Relaxed point defects in Lu6PtSi7Ge2 (Pm)

Each is one defect in a periodic cell, named by the atoms that it adds and removes. Nearby atoms may have rearranged, and its site needn't be the most stable one. Unless it was free, the lattice is the bulk crystal's, which may come from another functional.

One interstitial He atom (Ge6HeLu18Pt3Si21), relaxed in r2SCAN with the lattice free:
49
Lattice="3.3388 -7.9809 -5.7988 -6.6956 -7.9812 -0.0101 -3.3558 7.9806 -5.8081" pbc="T T T"
Ge -0.895 -4.018 -10.065
Si -0.969 -0.028 -9.957
Si -3.35 -4.013 -9.691
Si -3.32 -0.033 -9.671
Lu -5.495 -9.978 -9.564
Lu -5.493 -6.033 -9.559
Lu -2.187 -9.976 -7.859
Lu -2.176 -6.033 -7.89
Lu -2.18 -2.021 -7.856
Lu -2.185 1.954 -7.853
Si -6.704 -4.011 -7.762
Si 0.041 -4.01 -7.757
Pt -6.68 -0.027 -7.731
Pt -0.033 -0.028 -7.732
Si -4.33 -8.032 -7.572
Si -4.331 -4 -7.521
Si -4.282 -0.033 -7.486
Si -4.286 -11.994 -7.443
Ge -1.567 -11.994 -5.809
Lu -5.699 -9.975 -5.81
Lu 0.998 -9.982 -5.797
Si -1.337 -8.029 -5.774
He -3.355 -6.064 -5.836
Lu -5.733 -6.035 -5.808
Lu 0.992 -6.027 -5.797
Ge -8.256 -4.018 -5.821
Ge -1.453 -3.998 -5.802
Lu -5.701 -2.019 -5.818
Si -8.122 -0.028 -5.8
Si -1.431 -0.031 -5.776
Lu -5.697 1.953 -5.812
Ge -4.233 -11.994 -4.273
Ge -4.286 -3.998 -4.175
Si -4.316 -0.031 -4.169
Si -4.365 -8.029 -4.088
Si -6.723 -4.013 -3.86
Si -6.686 -0.035 -3.913
Si -0.01 -0.032 -3.86
Lu -2.141 -9.97 -3.752
Si 0.02 -4.012 -3.829
Lu -2.144 1.949 -3.751
Lu -2.116 -6.037 -3.716
Lu -2.144 -2.012 -3.741
Lu -5.529 -9.982 -2.059
Lu -5.527 -6.025 -2.064
Pt -3.339 -0.026 -1.967
Si -3.313 -4.01 -1.908
Si -0.94 -0.026 -1.677
Si -0.931 -4.016 -1.63
